Relaxed structures from a DFT study of Ir on Ru's site at the basal ⟨a⟩ edge dislocation in Ru (P63/mmc)

They can include metastable forms and reference structures, such as a clean host or a free molecule. Learned potentials proposed many of the starting structures, and made any amorphous part.

The defect in the dipole's cell (IrRu743), relaxed in PBEsol with the first 502 atoms held:
744
Lattice="41.8698 0 0 0.0729 25.5336 2.3305 0 0 9.3219" pbc="T T T"
Ru 9.901 5.577 0.554
Ru 4.471 1.298 0.74
Ru 15.733 1.311 0.733
Ru 7.262 1.406 0.698
Ru 10.095 1.443 0.69
Ru 12.938 1.419 0.696
Ru 4.173 5.471 0.749
Ru 16.022 5.474 0.738
Ru 7.103 5.578 0.681
Ru 13.245 5.621 0.669
Ru 37.989 0.869 0.803
Ru 40.768 1.008 0.784
Ru 1.676 1.15 0.764
Ru 18.534 1.159 0.763
Ru 32.416 4.92 0.789
Ru 26.981 4.971 0.786
Ru 35.134 4.976 0.785
Ru 24.264 5.072 0.781
Ru 37.849 5.077 0.781
Ru 21.541 5.201 0.775
Ru 40.57 5.202 0.775
Ru 1.43 5.335 0.768
Ru 18.815 5.339 0.767
Ru 8.628 3.496 1.405
Ru 11.547 3.532 1.365
Ru 0.19 3.17 1.537
Ru 20.036 3.173 1.536
Ru 2.963 3.311 1.514
Ru 17.249 3.324 1.504
Ru 5.788 3.47 1.456
Ru 14.428 3.473 1.461
Ru 31.063 7.032 1.546
Ru 25.691 7.139 1.548
Ru 28.376 7.061 1.546
Ru 33.751 7.065 1.547
Ru 36.436 7.144 1.549
Ru 36.339 11.405 1.531
Ru 38.963 11.541 1.546
Ru 36.548 2.911 1.566
Ru 22.799 3.031 1.552
Ru 39.3 3.033 1.553
Ru 23.013 7.254 1.551
Ru 39.115 7.257 1.551
Ru 20.35 7.39 1.56
Ru 41.782 7.389 1.557
Ru 2.553 7.53 1.575
Ru 17.712 7.539 1.58
Ru 5.15 7.698 1.622
Ru 15.136 7.723 1.636
Ru 20.576 11.691 1.563
Ru 41.578 11.687 1.561
Ru 2.316 11.837 1.58
Ru 17.971 11.848 1.583
Ru 4.92 11.984 1.602
Ru 15.368 11.998 1.605
Ru 7.533 12.089 1.621
Ru 10.146 12.115 1.636
Ru 12.755 12.094 1.623
Ru 41.43 16 1.55
Ru 2.19 16.139 1.56
Ru 18.112 16.15 1.561
Ru 4.835 16.262 1.568
Ru 7.493 16.35 1.574
Ru 15.468 16.273 1.569
Ru 10.153 16.38 1.577
Ru 12.812 16.356 1.575
Ru 7.663 7.888 1.708
Ru 12.62 7.874 1.74
Ru 10.159 7.818 1.769
Ru 11.422 5.6 2.842
Ru 8.68 5.588 2.918
Ru 8.665 1.425 3.028
Ru 11.523 1.447 3.008
Ru 14.332 1.374 3.049
Ru 5.598 5.536 3.048
Ru 39.378 0.937 3.123
Ru 0.287 1.079 3.105
Ru 19.927 1.083 3.104
Ru 3.072 1.224 3.084
Ru 17.135 1.235 3.081
Ru 5.876 1.366 3.051
Ru 31.057 4.91 3.119
Ru 33.775 4.941 3.117
Ru 25.622 5.018 3.114
Ru 36.492 5.023 3.114
Ru 22.904 5.135 3.109
Ru 39.209 5.138 3.109
Ru 0.062 5.268 3.103
Ru 20.179 5.269 3.102
Ru 2.804 5.402 3.094
Ru 17.424 5.408 3.087
Ru 14.637 5.551 3.055
Ru 28.409 9.181 3.082
Ru 31.069 9.156 3.08
Ru 33.728 9.185 3.083
Ru 25.753 9.265 3.088
Ru 36.386 9.271 3.089
Ru 23.11 9.389 3.096
Ru 39.031 9.393 3.096
Ru 20.483 9.535 3.108
Ru 41.662 9.532 3.106
Ru 2.405 9.682 3.123
Ru 17.877 9.694 3.126
Ru 38.906 13.695 3.076
Ru 20.646 13.848 3.094
Ru 41.514 13.845 3.095
Ru 2.259 13.991 3.11
Ru 18.035 14.002 3.112
Ru 4.883 14.128 3.126
Ru 15.413 14.139 3.127
Ru 7.516 14.218 3.138
Ru 12.781 14.225 3.141
Ru 10.149 14.255 3.145
Ru 41.309 18.143 3.099
Ru 2.106 18.274 3.105
Ru 18.208 18.285 3.106
Ru 4.784 18.389 3.108
Ru 15.529 18.399 3.109
Ru 7.47 18.469 3.11
Ru 10.157 18.503 3.111
Ru 12.845 18.476 3.11
Ru 41.029 22.362 3.119
Ru 1.918 22.499 3.104
Ru 18.419 22.509 3.104
Ru 4.67 22.621 3.091
Ru 15.664 22.633 3.09
Ru 7.418 22.709 3.08
Ru 10.166 22.745 3.076
Ru 12.916 22.717 3.08
Ru 4.992 9.849 3.151
Ru 15.295 9.866 3.158
Ru 7.577 9.971 3.202
Ru 10.145 9.992 3.228
Ru 12.716 9.982 3.209
Ru 10.095 3.496 3.707
Ru 12.965 3.523 3.729
Ru 4.374 3.387 3.818
Ru 15.847 3.402 3.819
Ru 7.219 3.535 3.766
Ru 6.004 24.78 3.836
Ru 14.339 24.794 3.835
Ru 8.776 24.852 3.818
Ru 11.563 24.857 3.816
Ru 37.924 2.969 3.89
Ru 21.42 3.101 3.875
Ru 40.679 3.101 3.876
Ru 1.574 3.241 3.858
Ru 18.645 3.248 3.851
Ru 29.719 7.038 3.877
Ru 32.407 7.041 3.877
Ru 27.032 7.095 3.877
Ru 35.094 7.098 3.878
Ru 24.351 7.192 3.88
Ru 37.776 7.198 3.88
Ru 21.679 7.32 3.885
Ru 40.451 7.322 3.884
Ru 1.236 7.458 3.894
Ru 19.028 7.463 3.896
Ru 3.858 7.61 3.922
Ru 16.419 7.627 3.931
Ru 37.652 11.47 3.869
Ru 21.881 11.614 3.884
Ru 40.271 11.614 3.884
Ru 1.012 11.762 3.901
Ru 19.273 11.769 3.903
Ru 3.618 11.914 3.922
Ru 16.671 11.926 3.925
Ru 6.225 12.043 3.942
Ru 14.065 12.057 3.946
Ru 40.121 15.926 3.873
Ru 0.873 16.07 3.886
Ru 19.427 16.079 3.886
Ru 3.511 16.205 3.895
Ru 16.792 16.215 3.895
Ru 6.163 16.311 3.901
Ru 14.141 16.321 3.902
Ru 8.823 16.374 3.906
Ru 11.482 16.376 3.906
Ru 0.649 20.329 3.881
Ru 3.369 20.455 3.876
Ru 16.955 20.466 3.876
Ru 6.086 20.557 3.871
Ru 8.803 20.618 3.868
Ru 11.521 20.618 3.868
Ru 14.239 20.567 3.871
Ru 39.541 24.381 3.892
Ru 0.451 24.524 3.873
Ru 19.899 24.53 3.872
Ru 3.228 24.663 3.855
Ru 17.116 24.674 3.852
Ru 6.408 7.809 3.983
Ru 13.884 7.835 4.021
Ru 8.841 12.116 3.961
Ru 11.449 12.112 3.962
Ru 8.9 7.882 4.086
Ru 11.399 7.853 4.086
Ru 10.269 5.571 5.209
Ru 13.051 5.58 5.301
Ru 40.768 1.008 5.445
Ru 1.677 1.151 5.426
Ru 18.533 1.158 5.423
Ru 4.471 1.296 5.399
Ru 15.732 1.314 5.398
Ru 7.263 1.408 5.362
Ru 10.099 1.441 5.35
Ru 12.938 1.415 5.354
Ru 32.417 4.917 5.449
Ru 26.981 4.971 5.446
Ru 35.133 4.976 5.447
Ru 24.264 5.072 5.442
Ru 37.85 5.078 5.442
Ru 21.542 5.2 5.436
Ru 40.57 5.203 5.437
Ru 1.424 5.335 5.429
Ru 18.805 5.34 5.428
Ru 4.2 5.466 5.408
Ru 16.055 5.485 5.403
Ru 6.974 5.611 5.356
Ru 27.08 9.217 5.416
Ru 29.738 9.161 5.411
Ru 32.398 9.161 5.412
Ru 35.058 9.222 5.416
Ru 24.429 9.324 5.422
Ru 37.711 9.328 5.423
Ru 21.794 9.461 5.431
Ru 40.349 9.462 5.431
Ru 1.101 9.605 5.444
Ru 19.177 9.613 5.447
Ru 40.21 13.77 5.416
Ru 0.951 13.918 5.433
Ru 19.341 13.926 5.434
Ru 3.57 14.062 5.449
Ru 0.77 18.21 5.434
Ru 3.444 18.335 5.437
Ru 16.87 18.346 5.438
Ru 6.126 18.435 5.439
Ru 14.188 18.442 5.44
Ru 8.813 18.493 5.441
Ru 11.502 18.498 5.441
Ru 0.54 22.431 5.442
Ru 3.295 22.563 5.428
Ru 17.041 22.574 5.428
Ru 6.044 22.671 5.416
Ru 8.793 22.734 5.408
Ru 11.54 22.739 5.406
Ru 14.29 22.681 5.415
Ru 37.99 0.869 5.463
Ru 3.703 9.761 5.466
Ru 16.585 9.782 5.469
Ru 6.28 9.925 5.505
Ru 14.003 9.938 5.516
Ru 16.725 14.076 5.45
Ru 6.198 14.183 5.463
Ru 8.833 14.246 5.474
Ru 14.098 14.19 5.466
Ru 11.465 14.251 5.474
Ru 8.864 9.995 5.552
Ru 11.425 9.997 5.553
Ru 8.654 3.524 6.037
Ru 5.778 3.46 6.131
Ru 11.563 3.492 6.06
Ru 14.411 3.491 6.104
Ru 10.173 24.868 6.145
Ru 36.549 2.911 6.227
Ru 22.8 3.03 6.213
Ru 39.301 3.033 6.214
Ru 0.189 3.17 6.199
Ru 20.034 3.174 6.195
Ru 2.968 3.313 6.171
Ru 17.253 3.323 6.17
Ru 31.063 7.032 6.207
Ru 25.691 7.139 6.209
Ru 28.375 7.061 6.207
Ru 33.75 7.065 6.208
Ru 36.436 7.144 6.209
Ru 23.013 7.254 6.212
Ru 39.115 7.258 6.212
Ru 20.35 7.39 6.219
Ru 41.782 7.389 6.219
Ru 2.556 7.528 6.234
Ru 17.717 7.541 6.242
Ru 36.338 11.404 6.192
Ru 38.963 11.541 6.207
Ru 20.576 11.691 6.224
Ru 41.578 11.687 6.222
Ru 2.316 11.837 6.241
Ru 17.971 11.849 6.244
Ru 41.43 15.999 6.211
Ru 2.19 16.139 6.221
Ru 18.112 16.15 6.222
Ru 4.835 16.262 6.229
Ru 7.493 16.349 6.235
Ru 15.468 16.273 6.23
Ru 10.152 16.38 6.238
Ru 12.812 16.356 6.235
Ru 41.158 20.264 6.215
Ru 2.01 20.394 6.209
Ru 18.316 20.404 6.209
Ru 4.727 20.509 6.204
Ru 15.597 20.52 6.204
Ru 7.445 20.594 6.2
Ru 10.162 20.626 6.198
Ru 12.879 20.6 6.2
Ru 40.931 24.453 6.213
Ru 1.84 24.595 6.194
Ru 18.507 24.604 6.193
Ru 4.617 24.726 6.174
Ru 15.727 24.736 6.174
Ru 7.388 24.823 6.159
Ru 12.949 24.831 6.153
Ru 5.148 7.696 6.282
Ru 15.139 7.734 6.302
Ru 4.92 11.984 6.263
Ru 15.369 11.998 6.266
Ru 7.533 12.088 6.28
Ru 10.145 12.115 6.297
Ru 12.755 12.094 6.286
Ru 10.139 7.82 6.431
Ru 7.669 7.877 6.381
Ru 12.633 7.89 6.387
Ru 8.727 5.606 7.514
Ru 11.46 5.591 7.553
Ru 3.073 1.223 7.745
Ru 17.135 1.237 7.741
Ru 5.872 1.363 7.715
Ru 8.673 1.441 7.674
Ru 11.529 1.432 7.689
Ru 14.325 1.382 7.705
Ru 5.578 5.539 7.727
Ru 14.614 5.551 7.693
Ru 28.409 9.181 7.743
Ru 31.068 9.156 7.74
Ru 33.728 9.184 7.744
Ru 25.753 9.266 7.749
Ru 38.906 13.695 7.737
Ru 7.418 22.709 7.742
Ru 10.167 22.744 7.737
Ru 12.915 22.716 7.74
Ru 39.378 0.937 7.785
Ru 0.286 1.079 7.766
Ru 19.926 1.083 7.765
Ru 31.057 4.91 7.78
Ru 33.775 4.941 7.779
Ru 25.622 5.018 7.775
Ru 36.492 5.023 7.775
Ru 22.904 5.135 7.77
Ru 39.209 5.138 7.77
Ru 0.06 5.268 7.764
Ru 20.178 5.269 7.763
Ru 2.807 5.401 7.752
Ru 17.427 5.41 7.752
Ru 36.386 9.271 7.75
Ru 23.109 9.389 7.757
Ru 39.031 9.393 7.757
Ru 20.483 9.535 7.768
Ru 41.662 9.532 7.768
Ru 2.405 9.682 7.783
Ru 17.878 9.694 7.788
Ru 4.992 9.846 7.812
Ru 15.296 9.871 7.82
Ru 20.646 13.849 7.755
Ru 41.515 13.844 7.756
Ru 2.259 13.991 7.771
Ru 18.035 14.002 7.772
Ru 4.883 14.127 7.786
Ru 15.413 14.14 7.789
Ru 7.516 14.219 7.8
Ru 12.781 14.225 7.801
Ru 10.149 14.255 7.806
Ru 41.309 18.143 7.761
Ru 2.105 18.275 7.767
Ru 18.207 18.285 7.767
Ru 4.785 18.389 7.769
Ru 15.53 18.399 7.77
Ru 7.469 18.47 7.771
Ru 10.158 18.503 7.772
Ru 12.845 18.476 7.771
Ru 41.028 22.362 7.781
Ru 1.919 22.499 7.765
Ru 18.419 22.508 7.765
Ru 4.671 22.622 7.751
Ru 15.664 22.633 7.752
Ru 7.572 9.978 7.861
Ru 10.147 9.992 7.889
Ru 12.711 9.979 7.872
Ru 7.233 3.523 8.403
Ru 10.09 3.501 8.373
Ru 12.978 3.547 8.415
Ru 21.419 3.101 8.536
Ru 40.678 3.101 8.538
Ru 1.576 3.241 8.517
Ru 18.647 3.249 8.515
Ru 4.365 3.387 8.488
Ru 15.836 3.402 8.469
Ru 29.719 7.039 8.538
Ru 32.407 7.04 8.538
Ru 27.032 7.094 8.539
Ru 35.094 7.1 8.539
Ru 24.351 7.193 8.541
Ru 37.776 7.197 8.541
Ru 21.679 7.32 8.545
Ru 40.451 7.322 8.545
Ru 37.652 11.469 8.53
Ru 21.881 11.613 8.545
Ru 40.271 11.614 8.545
Ru 40.12 15.926 8.534
Ru 0.873 16.071 8.547
Ru 19.428 16.078 8.547
Ru 0.649 20.33 8.542
Ru 3.37 20.455 8.537
Ru 16.956 20.466 8.537
Ru 6.086 20.557 8.532
Ru 8.803 20.615 8.529
Ru 11.521 20.622 8.529
Ru 14.238 20.566 8.532
Ru 0.45 24.524 8.534
Ru 19.899 24.531 8.533
Ru 3.229 24.663 8.515
Ru 17.116 24.675 8.513
Ru 6.003 24.781 8.498
Ru 8.778 24.85 8.479
Ru 14.338 24.793 8.495
Ru 11.565 24.858 8.479
Ru 37.923 2.969 8.551
Ru 1.237 7.458 8.554
Ru 19.03 7.463 8.559
Ru 3.858 7.607 8.583
Ru 16.42 7.631 8.595
Ru 1.012 11.762 8.562
Ru 19.273 11.769 8.564
Ru 3.618 11.912 8.583
Ru 16.671 11.928 8.587
Ru 6.224 12.047 8.604
Ru 8.841 12.112 8.62
Ru 11.449 12.118 8.625
Ru 14.064 12.053 8.607
Ru 3.511 16.204 8.556
Ru 16.792 16.216 8.557
Ru 6.163 16.312 8.562
Ru 14.141 16.32 8.564
Ru 8.823 16.373 8.567
Ru 11.483 16.377 8.567
Ru 39.541 24.382 8.554
Ru 6.411 7.811 8.66
Ru 13.888 7.837 8.66
Ru 8.905 7.877 8.739
Ru 11.405 7.865 8.753
Ru 27.08 9.218 10.076
Ru 29.738 9.159 10.072
Ru 32.398 9.162 10.073
Ru 35.058 9.221 10.077
Ru 24.429 9.323 10.083
Ru 37.71 9.328 10.084
Ru 21.794 9.461 10.093
Ru 40.349 9.461 10.092
Ru 1.102 9.605 10.105
Ru 19.177 9.613 10.107
Ru 3.701 9.763 10.126
Ru 16.581 9.779 10.133
Ru 40.21 13.77 10.077
Ru 0.951 13.918 10.094
Ru 19.341 13.926 10.095
Ru 3.57 14.063 10.11
Ru 16.725 14.075 10.112
Ru 6.198 14.181 10.124
Ru 8.833 14.248 10.134
Ru 11.465 14.249 10.136
Ru 14.098 14.192 10.126
Ru 0.77 18.21 10.094
Ru 3.444 18.335 10.098
Ru 16.87 18.346 10.099
Ru 6.126 18.434 10.101
Ru 14.188 18.444 10.101
Ru 8.813 18.495 10.102
Ru 11.502 18.497 10.102
Ru 0.54 22.431 10.102
Ru 3.295 22.563 10.089
Ru 17.041 22.575 10.089
Ru 6.044 22.671 10.077
Ru 8.793 22.735 10.068
Ru 11.541 22.739 10.069
Ru 14.289 22.68 10.076
Ru 6.283 9.923 10.167
Ru 14.004 9.938 10.177
Ru 8.863 10.001 10.21
Ru 11.424 9.991 10.218
Ru 4.617 24.724 10.837
Ru 15.725 24.739 10.833
Ru 7.392 24.823 10.816
Ru 12.953 24.833 10.817
Ru 10.167 24.869 10.807
Ru 41.159 20.264 10.876
Ru 2.01 20.394 10.87
Ru 18.316 20.404 10.87
Ru 4.728 20.509 10.865
Ru 15.597 20.52 10.865
Ru 7.445 20.593 10.861
Ru 10.162 20.626 10.859
Ru 12.88 20.6 10.861
Ru 40.932 24.453 10.874
Ru 1.84 24.595 10.855
Ru 18.506 24.604 10.854
Ru 26.882 0.745 0.823
Ru 29.654 0.671 0.833
Ru 32.442 0.677 0.833
Ru 35.212 0.751 0.821
Ru 24.101 0.867 0.802
Ru 21.319 1.009 0.784
Ru 29.698 4.913 0.788
Ru 31.076 15.533 1.435
Ru 28.439 11.309 1.518
Ru 31.072 11.278 1.513
Ru 33.706 11.311 1.519
Ru 25.808 11.399 1.53
Ru 23.187 11.537 1.546
Ru 28.509 15.552 1.454
Ru 33.65 15.554 1.464
Ru 25.928 15.672 1.501
Ru 36.226 15.691 1.506
Ru 23.344 15.846 1.533
Ru 38.817 15.85 1.535
Ru 28.306 2.82 1.576
Ru 31.052 2.788 1.578
Ru 33.799 2.824 1.574
Ru 25.555 2.906 1.565
Ru 20.738 16.004 1.55
Ru 28.59 17.645 2.947
Ru 31.084 17.681 2.895
Ru 28.465 13.442 3.037
Ru 31.077 13.409 3.024
Ru 33.689 13.446 3.04
Ru 33.554 17.658 2.963
Ru 26.084 17.806 3.02
Ru 36.073 17.836 3.035
Ru 25.49 0.804 3.141
Ru 36.601 0.807 3.142
Ru 22.71 0.936 3.124
Ru 28.341 4.937 3.117
Ru 25.852 13.539 3.053
Ru 36.302 13.547 3.055
Ru 23.25 13.692 3.075
Ru 23.503 17.999 3.077
Ru 38.667 18.004 3.084
Ru 20.87 18.149 3.1
Ru 23.96 22.218 3.144
Ru 38.256 22.219 3.144
Ru 21.183 22.366 3.122
Ru 28.272 0.703 3.161
Ru 31.046 0.664 3.166
Ru 33.829 0.708 3.155
Ru 29.653 22.024 3.243
Ru 26.803 22.059 3.219
Ru 35.441 22.083 3.191
Ru 32.575 21.965 3.258
Ru 29.756 11.283 3.845
Ru 32.389 11.288 3.846
Ru 29.798 15.538 3.77
Ru 32.356 15.538 3.771
Ru 27.217 15.596 3.809
Ru 34.942 15.604 3.818
Ru 29.68 2.795 3.909
Ru 32.425 2.798 3.908
Ru 26.93 2.857 3.9
Ru 35.173 2.862 3.9
Ru 24.178 2.965 3.889
Ru 27.123 11.347 3.853
Ru 35.023 11.35 3.856
Ru 24.496 11.463 3.868
Ru 24.637 15.759 3.851
Ru 37.519 15.772 3.853
Ru 22.045 15.927 3.873
Ru 25.153 20.054 3.908
Ru 37.027 20.067 3.903
Ru 22.412 20.2 3.89
Ru 39.797 20.197 3.89
Ru 19.676 20.338 3.882
Ru 25.482 24.228 3.918
Ru 36.75 24.239 3.917
Ru 22.684 24.382 3.894
Ru 34.249 19.926 3.982
Ru 28.16 19.957 4.047
Ru 28.289 24.113 3.961
Ru 31.123 24.089 3.952
Ru 33.944 24.111 3.952
Ru 30.944 19.935 4.1
Ru 32.324 17.643 5.244
Ru 27.339 17.701 5.303
Ru 29.826 17.664 5.25
Ru 34.816 17.723 5.335
Ru 21.318 1.01 5.445
Ru 29.699 4.916 5.449
Ru 29.771 13.422 5.359
Ru 32.381 13.418 5.359
Ru 27.156 13.479 5.375
Ru 34.997 13.49 5.378
Ru 24.55 13.613 5.395
Ru 37.604 13.618 5.396
Ru 21.949 13.77 5.416
Ru 24.803 17.915 5.391
Ru 37.365 17.923 5.396
Ru 22.193 18.076 5.424
Ru 39.985 18.074 5.425
Ru 19.541 18.218 5.434
Ru 19.798 22.438 5.442
Ru 26.878 0.746 5.479
Ru 29.662 0.675 5.498
Ru 32.436 0.678 5.495
Ru 35.216 0.754 5.477
Ru 24.102 0.866 5.464
Ru 25.362 22.14 5.492
Ru 36.854 22.149 5.493
Ru 22.572 22.292 5.466
Ru 39.645 22.291 5.461
Ru 28.246 22.017 5.59
Ru 31.119 22.037 5.579
Ru 34.001 21.993 5.555
Ru 31.078 15.536 6.098
Ru 28.505 15.552 6.116
Ru 33.647 15.56 6.122
Ru 28.304 2.819 6.236
Ru 31.053 2.789 6.241
Ru 33.799 2.824 6.236
Ru 25.555 2.906 6.226
Ru 28.44 11.311 6.178
Ru 31.072 11.278 6.174
Ru 33.706 11.315 6.18
Ru 25.808 11.399 6.192
Ru 23.187 11.538 6.207
Ru 25.925 15.672 6.165
Ru 36.232 15.683 6.171
Ru 23.345 15.846 6.194
Ru 38.817 15.851 6.195
Ru 20.738 16.004 6.211
Ru 23.794 20.132 6.231
Ru 38.413 20.131 6.225
Ru 21.037 20.27 6.216
Ru 24.081 24.307 6.236
Ru 38.147 24.31 6.234
Ru 21.29 24.456 6.213
Ru 26.554 19.983 6.257
Ru 35.663 19.988 6.265
Ru 29.701 24.084 6.306
Ru 32.545 24.103 6.282
Ru 26.881 24.166 6.263
Ru 35.346 24.166 6.261
Ru 29.786 19.942 6.444
Ru 32.48 19.948 6.385
Ru 33.559 17.649 7.606
Ru 28.602 17.662 7.582
Ru 31.063 17.704 7.563
Ru 28.464 13.439 7.697
Ru 31.076 13.417 7.687
Ru 33.689 13.442 7.699
Ru 25.853 13.542 7.716
Ru 36.301 13.551 7.718
Ru 23.251 13.691 7.736
Ru 26.087 17.821 7.691
Ru 36.072 17.835 7.707
Ru 23.508 18.001 7.741
Ru 38.668 18.001 7.745
Ru 28.266 0.702 7.819
Ru 31.052 0.664 7.829
Ru 33.825 0.708 7.82
Ru 25.492 0.802 7.805
Ru 36.603 0.81 7.801
Ru 22.71 0.936 7.785
Ru 28.34 4.936 7.778
Ru 20.871 18.149 7.759
Ru 26.774 22.069 7.843
Ru 35.441 22.065 7.848
Ru 23.967 22.216 7.814
Ru 38.255 22.222 7.804
Ru 21.18 22.366 7.781
Ru 29.676 22.001 7.947
Ru 32.581 22.035 7.906
Ru 29.794 15.536 8.426
Ru 32.361 15.534 8.437
Ru 27.123 11.345 8.515
Ru 29.756 11.285 8.505
Ru 32.388 11.286 8.506
Ru 35.024 11.353 8.516
Ru 24.496 11.464 8.529
Ru 27.218 15.604 8.47
Ru 34.936 15.616 8.479
Ru 24.64 15.762 8.511
Ru 37.521 15.77 8.516
Ru 22.045 15.927 8.534
Ru 39.789 20.196 8.55
Ru 19.676 20.338 8.543
Ru 29.679 2.794 8.569
Ru 32.425 2.798 8.57
Ru 26.93 2.857 8.562
Ru 35.173 2.862 8.562
Ru 24.178 2.965 8.55
Ru 27.961 19.929 8.637
Ru 34.111 19.971 8.623
Ru 25.188 20.064 8.582
Ru 37.05 20.063 8.572
Ru 22.402 20.2 8.551
Ru 28.278 24.123 8.607
Ru 31.124 24.07 8.641
Ru 33.955 24.134 8.605
Ru 25.481 24.232 8.582
Ru 36.749 24.237 8.575
Ru 22.682 24.381 8.554
Ru 31.311 19.943 8.76
Ru 29.841 17.644 9.894
Ru 32.294 17.663 9.911
Ru 29.772 13.415 10.018
Ru 32.381 13.421 10.022
Ru 27.157 13.482 10.036
Ru 34.997 13.485 10.038
Ru 27.338 17.704 9.989
Ru 34.804 17.734 9.989
Ru 24.806 17.911 10.05
Ru 24.551 13.612 10.055
Ru 37.603 13.622 10.058
Ru 21.949 13.77 10.077
Ru 37.358 17.93 10.06
Ru 22.192 18.076 10.082
Ru 39.984 18.073 10.085
Ru 19.541 18.218 10.095
Ru 22.566 22.292 10.122
Ru 39.646 22.293 10.121
Ru 19.798 22.439 10.104
Ru 28.196 22.029 10.196
Ru 34.02 22.043 10.209
Ru 25.378 22.138 10.171
Ru 36.857 22.145 10.154
Ru 31.137 21.976 10.283
Ru 26.629 20.001 10.943
Ru 35.603 20.012 10.913
Ru 23.781 20.129 10.888
Ru 38.431 20.131 10.889
Ru 21.039 20.269 10.877
Ru 29.696 24.094 10.943
Ru 26.882 24.164 10.932
Ru 35.354 24.178 10.923
Ru 24.08 24.304 10.896
Ru 38.148 24.31 10.894
Ru 21.29 24.457 10.874
Ir 29.455 19.925 11.041
Ru 32.829 19.906 11.033
Ru 32.541 24.08 10.96
